Relaxed structures from a DFT study of SiH3N(CH3)2 adsorbed on Si-terminated IrSi(011) (axes b < a < c)

They can include metastable forms and reference structures, such as a clean host or a free molecule. Learned potentials proposed many of the starting structures, and made any amorphous part.

A slab (C2H9Ir48NSi49), relaxed in rev-vdW-DF2 with the first 48 atoms held:
109
Lattice="13.176 0 0 -5.5698 11.9409 0 0 0 25" pbc="T T F"
Si 6.923 2.416 6
Si -0.296 2.818 6
Si 2.237 5.401 6
Si 8.194 5.803 6
Si -2.449 8.386 6
Si 3.507 8.788 6
Si 6.04 11.371 6
Si -1.179 11.774 6
Ir 0.398 0.6 6.788
Ir 4.62 2.107 6.788
Ir 8.888 3.585 6.788
Ir -0.066 5.092 6.788
Ir 4.201 6.571 6.788
Ir 8.423 8.078 6.788
Ir -0.485 9.556 6.788
Ir 3.737 11.063 6.788
Ir 6.696 0.194 7.05
Ir 10.963 1.672 7.05
Ir 2.009 3.179 7.05
Ir 6.277 4.657 7.05
Ir -2.677 6.164 7.05
Ir 1.59 7.643 7.05
Ir 5.812 9.15 7.05
Ir -3.096 10.628 7.05
Si 2.703 0.961 7.837
Si 8.66 1.364 7.837
Si 11.193 3.947 7.837
Si 3.973 4.349 7.837
Si 6.506 6.932 7.837
Si -0.713 7.334 7.837
Si 1.82 9.917 7.837
Si 7.777 10.319 7.837
Si 12.434 0.724 8.916
Si 5.215 1.126 8.916
Si 7.747 3.709 8.916
Si 0.528 4.111 8.916
Si 3.061 6.694 8.916
Si 9.018 7.096 8.916
Si -1.625 9.68 8.916
Si 4.331 10.082 8.916
Ir 10.131 0.415 9.704
Ir 1.222 1.894 9.704
Ir 5.444 3.401 9.704
Ir 9.712 4.879 9.704
Ir 0.758 6.386 9.704
Ir 5.025 7.864 9.704
Ir -3.929 9.371 9.704
Ir 0.339 10.849 9.704
Ir 7.526 1.505 9.915
Ir -1.375 2.977 9.913
Ir 2.838 4.489 9.913
Ir 7.116 5.961 9.912
Ir -1.849 7.475 9.912
Ir 2.428 8.948 9.913
Ir 6.642 10.464 9.905
Ir -2.258 11.934 9.913
Si 3.514 2.274 10.745
Si 9.508 2.651 10.747
Si -1.174 5.258 10.744
Si 4.828 5.638 10.735
Si 7.306 8.248 10.731
Si 0.134 8.623 10.742
Si 2.632 11.227 10.747
Si -4.551 11.608 10.74
Si 0.115 2.151 11.883
Si 6.148 2.507 11.885
Si 8.598 5.125 11.882
Si 1.45 5.487 11.879
Si 3.935 8.106 11.898
Si -3.228 8.474 11.882
Si -0.768 11.105 11.881
Si 5.261 11.459 11.88
Ir 6.858 0.291 12.596
Ir 10.987 1.855 12.6
Ir 2.169 3.278 12.596
Ir 6.289 4.849 12.597
Ir -2.525 6.262 12.589
Ir 1.615 7.827 12.591
Ir 5.971 9.243 12.575
Ir -3.073 10.808 12.593
Ir 4.207 1.349 12.804
Ir 8.381 2.889 12.812
Ir -0.484 4.34 12.809
Ir 3.688 5.877 12.768
Ir 7.99 7.304 12.777
Ir -0.993 8.859 12.805
Ir 3.325 10.303 12.815
Ir 7.497 11.844 12.798
Si 9.107 0.65 13.417
Si 1.868 1.061 13.407
Si 4.424 3.635 13.403
Si 10.359 4.05 13.415
Si -0.269 6.624 13.414
Si 8.216 9.593 13.387
Si 0.984 10.02 13.409
Si 5.67 7.028 13.545
H 3.745 9.164 15.379
N 5.546 7.162 15.532
H 3.55 6.411 15.629
H 7.648 7.505 15.711
H 6.138 9.822 15.746
H 4.833 5.184 15.843
H 7.146 5.799 15.846
Si 5.045 8.867 16.031
C 4.53 6.212 16.087
C 6.884 6.831 16.122
H 4.472 6.328 17.18
H 6.841 6.927 17.218
H 4.878 8.702 17.51

A slab (C2H9Ir48NSi49), relaxed in rev-vdW-DF2 with the first 48 atoms held:
109
Lattice="13.176 0 0 -5.5698 11.9409 0 0 0 25" pbc="T T F"
Si 6.923 2.416 6
Si -0.296 2.818 6
Si 2.237 5.401 6
Si 8.194 5.803 6
Si -2.449 8.386 6
Si 3.507 8.788 6
Si 6.04 11.371 6
Si -1.179 11.774 6
Ir 0.398 0.6 6.788
Ir 4.62 2.107 6.788
Ir 8.888 3.585 6.788
Ir -0.066 5.092 6.788
Ir 4.201 6.571 6.788
Ir 8.423 8.078 6.788
Ir -0.485 9.556 6.788
Ir 3.737 11.063 6.788
Ir 6.696 0.194 7.05
Ir 10.963 1.672 7.05
Ir 2.009 3.179 7.05
Ir 6.277 4.657 7.05
Ir -2.677 6.164 7.05
Ir 1.59 7.643 7.05
Ir 5.812 9.15 7.05
Ir -3.096 10.628 7.05
Si 2.703 0.961 7.837
Si 8.66 1.364 7.837
Si 11.193 3.947 7.837
Si 3.973 4.349 7.837
Si 6.506 6.932 7.837
Si -0.713 7.334 7.837
Si 1.82 9.917 7.837
Si 7.777 10.319 7.837
Si 12.434 0.724 8.916
Si 5.215 1.126 8.916
Si 7.747 3.709 8.916
Si 0.528 4.111 8.916
Si 3.061 6.694 8.916
Si 9.018 7.096 8.916
Si -1.625 9.68 8.916
Si 4.331 10.082 8.916
Ir 10.131 0.415 9.704
Ir 1.222 1.894 9.704
Ir 5.444 3.401 9.704
Ir 9.712 4.879 9.704
Ir 0.758 6.386 9.704
Ir 5.025 7.864 9.704
Ir -3.929 9.371 9.704
Ir 0.339 10.849 9.704
Ir 7.525 1.504 9.913
Ir -1.376 2.977 9.912
Ir 2.839 4.492 9.912
Ir 7.114 5.964 9.913
Ir -1.85 7.475 9.911
Ir 2.43 8.95 9.901
Ir 6.641 10.46 9.914
Ir -2.258 11.933 9.912
Si 3.512 2.275 10.743
Si 9.505 2.652 10.743
Si -1.173 5.261 10.743
Si 4.82 5.638 10.741
Si 7.313 8.245 10.748
Si 0.137 8.621 10.728
Si 2.629 11.229 10.744
Si -4.553 11.608 10.744
Si 0.115 2.143 11.878
Si 6.142 2.505 11.881
Si 8.598 5.142 11.88
Si 1.438 5.5 11.903
Si 3.918 8.121 11.879
Si -3.237 8.469 11.88
Si -0.768 11.106 11.884
Si 5.261 11.461 11.884
Ir 6.849 0.292 12.598
Ir 10.985 1.859 12.594
Ir 2.165 3.28 12.593
Ir 6.295 4.845 12.591
Ir -2.51 6.26 12.59
Ir 1.608 7.836 12.554
Ir 5.968 9.25 12.603
Ir -3.073 10.809 12.588
Ir 4.204 1.355 12.806
Ir 8.374 2.89 12.803
Ir -0.479 4.336 12.796
Ir 3.685 5.873 12.802
Ir 8.004 7.324 12.813
Ir -1.005 8.839 12.78
Ir 3.32 10.31 12.805
Ir 7.498 11.845 12.808
Si 9.105 0.65 13.41
Si 1.871 1.063 13.412
Si 4.418 3.639 13.413
Si 10.349 4.056 13.383
Si 5.664 7.034 13.416
Si 8.223 9.608 13.418
Si 0.976 10.008 13.398
Si -0.276 6.627 13.532
H 0.165 3.796 15.356
H 1.961 5.933 15.477
N -0.098 6.501 15.512
H 1.672 7.687 15.526
H -2.009 7.392 15.815
H -0.637 8.535 15.824
C 1.329 6.719 15.918
H -2.073 4.728 16.019
Si -0.595 4.832 16.106
C -0.971 7.538 16.147
H 1.408 6.699 17.016
H -0.904 7.462 17.244
H -0.186 4.88 17.545

A slab (C2H9Ir48NSi49), relaxed in rev-vdW-DF2 with the first 48 atoms held:
109
Lattice="13.176 0 0 -5.5698 11.9409 0 0 0 25" pbc="T T F"
Si 6.923 2.416 6
Si -0.296 2.818 6
Si 2.237 5.401 6
Si 8.194 5.803 6
Si -2.449 8.386 6
Si 3.507 8.788 6
Si 6.04 11.371 6
Si -1.179 11.774 6
Ir 0.398 0.6 6.788
Ir 4.62 2.107 6.788
Ir 8.888 3.585 6.788
Ir -0.066 5.092 6.788
Ir 4.201 6.571 6.788
Ir 8.423 8.078 6.788
Ir -0.485 9.556 6.788
Ir 3.737 11.063 6.788
Ir 6.696 0.194 7.05
Ir 10.963 1.672 7.05
Ir 2.009 3.179 7.05
Ir 6.277 4.657 7.05
Ir -2.677 6.164 7.05
Ir 1.59 7.643 7.05
Ir 5.812 9.15 7.05
Ir -3.096 10.628 7.05
Si 2.703 0.961 7.837
Si 8.66 1.364 7.837
Si 11.193 3.947 7.837
Si 3.973 4.349 7.837
Si 6.506 6.932 7.837
Si -0.713 7.334 7.837
Si 1.82 9.917 7.837
Si 7.777 10.319 7.837
Si 12.434 0.724 8.916
Si 5.215 1.126 8.916
Si 7.747 3.709 8.916
Si 0.528 4.111 8.916
Si 3.061 6.694 8.916
Si 9.018 7.096 8.916
Si -1.625 9.68 8.916
Si 4.331 10.082 8.916
Ir 10.131 0.415 9.704
Ir 1.222 1.894 9.704
Ir 5.444 3.401 9.704
Ir 9.712 4.879 9.704
Ir 0.758 6.386 9.704
Ir 5.025 7.864 9.704
Ir -3.929 9.371 9.704
Ir 0.339 10.849 9.704
Ir 7.525 1.504 9.914
Ir -1.374 2.979 9.914
Ir 2.838 4.49 9.916
Ir 7.115 5.964 9.913
Ir -1.852 7.475 9.91
Ir 2.43 8.95 9.899
Ir 6.641 10.46 9.913
Ir -2.259 11.933 9.912
Si 3.511 2.274 10.748
Si 9.507 2.652 10.742
Si -1.176 5.265 10.738
Si 4.821 5.638 10.737
Si 7.313 8.245 10.747
Si 0.136 8.618 10.728
Si 2.63 11.228 10.744
Si -4.553 11.607 10.743
Si 0.118 2.141 11.881
Si 6.142 2.501 11.882
Si 8.602 5.137 11.883
Si 1.436 5.494 11.902
Si 3.918 8.118 11.877
Si -3.239 8.465 11.879
Si -0.772 11.106 11.884
Si 5.262 11.459 11.883
Ir 6.85 0.287 12.598
Ir 10.985 1.856 12.592
Ir 2.163 3.279 12.606
Ir 6.296 4.842 12.588
Ir -2.512 6.257 12.59
Ir 1.607 7.827 12.551
Ir 5.968 9.246 12.602
Ir -3.073 10.806 12.588
Ir 4.204 1.353 12.81
Ir 8.375 2.888 12.801
Ir -0.48 4.333 12.779
Ir 3.686 5.87 12.795
Ir 8.004 7.321 12.811
Ir -1.008 8.833 12.783
Ir 3.323 10.306 12.805
Ir 7.499 11.842 12.807
Si 9.105 0.648 13.408
Si 1.87 1.06 13.417
Si 4.419 3.638 13.412
Si 10.355 4.05 13.395
Si 5.664 7.03 13.414
Si 8.222 9.605 13.418
Si 0.984 9.999 13.376
Si -0.276 6.621 13.539
H 1.981 7.07 15.437
H 1.606 5.326 15.493
N -0.097 6.598 15.527
H -1.927 8.589 15.632
H -0.692 4.566 15.682
H -2.019 5.743 15.886
C 1.328 6.313 15.893
H 0.472 9.201 16.012
C -0.967 5.536 16.124
Si -0.618 8.219 16.225
H 1.437 6.315 16.99
H -0.822 5.507 17.214
H -0.739 7.919 17.684

A slab (C2H9Ir48NSi49), relaxed in rev-vdW-DF2 with the first 48 atoms held:
109
Lattice="13.176 0 0 -5.5698 11.9409 0 0 0 25" pbc="T T F"
Si 6.923 2.416 6
Si -0.296 2.818 6
Si 2.237 5.401 6
Si 8.194 5.803 6
Si -2.449 8.386 6
Si 3.507 8.788 6
Si 6.04 11.371 6
Si -1.179 11.774 6
Ir 0.398 0.6 6.788
Ir 4.62 2.107 6.788
Ir 8.888 3.585 6.788
Ir -0.066 5.092 6.788
Ir 4.201 6.571 6.788
Ir 8.423 8.078 6.788
Ir -0.485 9.556 6.788
Ir 3.737 11.063 6.788
Ir 6.696 0.194 7.05
Ir 10.963 1.672 7.05
Ir 2.009 3.179 7.05
Ir 6.277 4.657 7.05
Ir -2.677 6.164 7.05
Ir 1.59 7.643 7.05
Ir 5.812 9.15 7.05
Ir -3.096 10.628 7.05
Si 2.703 0.961 7.837
Si 8.66 1.364 7.837
Si 11.193 3.947 7.837
Si 3.973 4.349 7.837
Si 6.506 6.932 7.837
Si -0.713 7.334 7.837
Si 1.82 9.917 7.837
Si 7.777 10.319 7.837
Si 12.434 0.724 8.916
Si 5.215 1.126 8.916
Si 7.747 3.709 8.916
Si 0.528 4.111 8.916
Si 3.061 6.694 8.916
Si 9.018 7.096 8.916
Si -1.625 9.68 8.916
Si 4.331 10.082 8.916
Ir 10.131 0.415 9.704
Ir 1.222 1.894 9.704
Ir 5.444 3.401 9.704
Ir 9.712 4.879 9.704
Ir 0.758 6.386 9.704
Ir 5.025 7.864 9.704
Ir -3.929 9.371 9.704
Ir 0.339 10.849 9.704
Ir 7.525 1.505 9.913
Ir -1.375 2.978 9.912
Ir 2.839 4.491 9.913
Ir 7.114 5.962 9.912
Ir -1.847 7.476 9.915
Ir 2.428 8.95 9.914
Ir 6.637 10.458 9.908
Ir -2.258 11.935 9.901
Si 3.514 2.273 10.742
Si 9.508 2.652 10.744
Si -1.174 5.26 10.747
Si 4.821 5.639 10.745
Si 7.312 8.251 10.736
Si 0.134 8.624 10.743
Si 2.629 11.23 10.748
Si -4.555 11.605 10.736
Si 0.115 2.151 11.885
Si 6.148 2.508 11.883
Si 8.609 5.13 11.88
Si 1.458 5.494 11.882
Si 3.922 8.128 11.884
Si -3.244 8.482 11.898
Si -0.766 11.106 11.879
Si 5.261 11.455 11.881
Ir 6.855 0.294 12.602
Ir 10.989 1.855 12.591
Ir 2.166 3.279 12.594
Ir 6.301 4.846 12.595
Ir -2.52 6.267 12.603
Ir 1.613 7.833 12.591
Ir 5.985 9.249 12.603
Ir -3.076 10.815 12.555
Ir 4.208 1.355 12.804
Ir 8.384 2.891 12.808
Ir -0.479 4.342 12.81
Ir 3.691 5.879 12.804
Ir 8.011 7.324 12.771
Ir -0.999 8.861 12.809
Ir 3.323 10.311 12.813
Ir 7.492 11.825 12.801
Si 9.109 0.654 13.418
Si 1.87 1.056 13.388
Si 4.42 3.638 13.406
Si 10.363 4.05 13.416
Si -0.266 6.627 13.415
Si 5.672 7.04 13.405
Si 0.982 10.021 13.417
Si 8.23 9.602 13.54
N 8.312 9.57 15.538
H 6.783 11.79 15.477
H -2.749 9.817 15.606
H 7.441 7.627 15.717
H 9.224 7.653 15.69
H 5.625 9.609 15.847
H -3.67 11.331 15.751
C -3.646 10.275 16.049
C 8.329 8.17 16.066
Si 6.807 10.454 16.133
H -3.612 10.196 17.146
H 8.345 8.192 17.167
H 7.06 10.562 17.603

A slab (C2H9Ir48NSi49), relaxed in rev-vdW-DF2 with the first 48 atoms held:
109
Lattice="13.176 0 0 -5.5698 11.9409 0 0 0 25" pbc="T T F"
Si 6.923 2.416 6
Si -0.296 2.818 6
Si 2.237 5.401 6
Si 8.194 5.803 6
Si -2.449 8.386 6
Si 3.507 8.788 6
Si 6.04 11.371 6
Si -1.179 11.774 6
Ir 0.398 0.6 6.788
Ir 4.62 2.107 6.788
Ir 8.888 3.585 6.788
Ir -0.066 5.092 6.788
Ir 4.201 6.571 6.788
Ir 8.423 8.078 6.788
Ir -0.485 9.556 6.788
Ir 3.737 11.063 6.788
Ir 6.696 0.194 7.05
Ir 10.963 1.672 7.05
Ir 2.009 3.179 7.05
Ir 6.277 4.657 7.05
Ir -2.677 6.164 7.05
Ir 1.59 7.643 7.05
Ir 5.812 9.15 7.05
Ir -3.096 10.628 7.05
Si 2.703 0.961 7.837
Si 8.66 1.364 7.837
Si 11.193 3.947 7.837
Si 3.973 4.349 7.837
Si 6.506 6.932 7.837
Si -0.713 7.334 7.837
Si 1.82 9.917 7.837
Si 7.777 10.319 7.837
Si 12.434 0.724 8.916
Si 5.215 1.126 8.916
Si 7.747 3.709 8.916
Si 0.528 4.111 8.916
Si 3.061 6.694 8.916
Si 9.018 7.096 8.916
Si -1.625 9.68 8.916
Si 4.331 10.082 8.916
Ir 10.131 0.415 9.704
Ir 1.222 1.894 9.704
Ir 5.444 3.401 9.704
Ir 9.712 4.879 9.704
Ir 0.758 6.386 9.704
Ir 5.025 7.864 9.704
Ir -3.929 9.371 9.704
Ir 0.339 10.849 9.704
Ir 7.527 1.511 9.899
Ir -1.376 2.981 9.918
Ir 2.84 4.489 9.914
Ir 7.114 5.958 9.912
Ir -1.831 7.487 9.937
Ir 2.423 8.942 9.906
Ir 6.643 10.462 9.908
Ir -2.259 11.932 9.908
Si 3.513 2.27 10.736
Si 9.508 2.65 10.743
Si -1.174 5.256 10.748
Si 4.823 5.631 10.738
Si 7.318 8.239 10.724
Si 2.628 11.229 10.696
Si -4.549 11.611 10.737
Si 0.113 8.641 10.785
Si -3.234 8.446 11.848
Si 0.108 2.132 11.882
Si 6.134 2.482 11.874
Si 8.6 5.107 11.878
Si 1.446 5.465 11.874
Si 3.888 8.072 11.865
Si -0.776 11.023 11.926
Si 5.267 11.456 11.877
Ir 6.843 0.247 12.511
Ir 10.979 1.843 12.602
Ir 2.164 3.256 12.59
Ir 6.286 4.821 12.591
Ir -2.53 6.239 12.586
Ir 1.553 7.841 12.553
Ir 5.956 9.219 12.551
Ir -3.087 10.784 12.58
Ir 3.323 10.264 12.73
Ir 4.199 1.313 12.784
Ir 8.367 2.864 12.799
Ir -0.495 4.312 12.814
Ir 3.672 5.851 12.791
Ir 7.998 7.298 12.78
Ir 7.49 11.828 12.798
Ir -1.059 8.816 13.175
Si 9.081 0.612 13.378
Si 1.866 1.046 13.411
Si 4.414 3.601 13.411
Si 10.34 4.028 13.43
Si -0.246 6.57 13.432
Si 5.656 7.014 13.405
Si 8.194 9.581 13.384
Si 1.093 10.02 13.553
H -2.277 8.61 14.252
Si -0.84 9.412 15.429
N 0.936 10.051 15.477
H 5.998 0.173 15.589
H 1.792 8.107 15.638
H 2.921 9.455 15.938
H -1.607 10.59 15.928
H 2.118 11.729 16.015
C 1.893 9.096 16.105
C 1.074 11.391 16.104
H -0.833 8.369 16.503
H 1.685 9.026 17.183
H 0.796 11.327 17.168
